Crystal record: Ba3LaMg10Si6 (I4mm)

This crystal was derived from Sr2Mg5Si3 (P4mm; itself a constructed crystal) by replacing Sr by La, then replacing 75% of the La by Ba in an ordered pattern.

How was it computed?
Structure relaxed by r2SCAN in the program VASP. Relaxed separately: PBEsol (VASP) and the machine-learned potential MACE-MPA-0.

Computing times, on virtual CPUs of a shared Intel Xeon server
Method | k-points | One run
r2SCAN (VASP) | 5×5×5 | not given
r2SCAN (GPAW) | 5×5×5 | 81 min on 8 CPUs
PBEsol (VASP) | 5×5×5 | not given
MACE-MPA-0 | n/a | under 1 s on 1 CPU
One run is the wall time to compute the 20-atom cell from scratch, at fixed geometry with those k-points, plus any analysis of its bands, orbitals and charges, which differs between methods.

The density of states is a broadened average over interpolated bands, and can be 20% or more from the value at the Fermi level itself.

Where are the atoms?
The crystal is tetragonal, I4mm (No. 107), with a = 6.502 Å, c = 23.427 Å. Its sites are Mg 4b (0, 1/2, 0.2973), 8c (0.249, 0.249, 0.1177), 8c (0.253, 0.253, 0.3804); Si 4b (0, 1/2, 0.1843), 2a (0, 0, 0.0526), 2a (0, 0, 0.5533), 2a (0, 0, 0.4463), 2a (0, 0, 0.9475); Ba 4b (0, 1/2, 0.0006), 2a (0, 0, 0.2375); La 2a (0, 0, 0.7338).

What does the calculation predict?
Property | r2SCAN | PBEsol | MACE-MPA-0
Formation energy (eV/atom) | −0.332 | −0.311 | −0.284
Volume per atom (Å³) | 24.76 | 24.17 | 24.85
Bulk modulus (GPa) | n/a | n/a | 45
Density of states within 0.4 eV of E_F (states/eV per atom) | 0.29 | 0.37 | n/a

It has no band gap in r2SCAN.

What is known of its stability?
At 0 K, MACE-MPA-0 finds no imaginary vibration in a supercell of 80 atoms. Its r2SCAN energy of mixing from La2Mg5Si3 and Ba2Mg5Si3 in the P4mm structure is +18 meV/atom.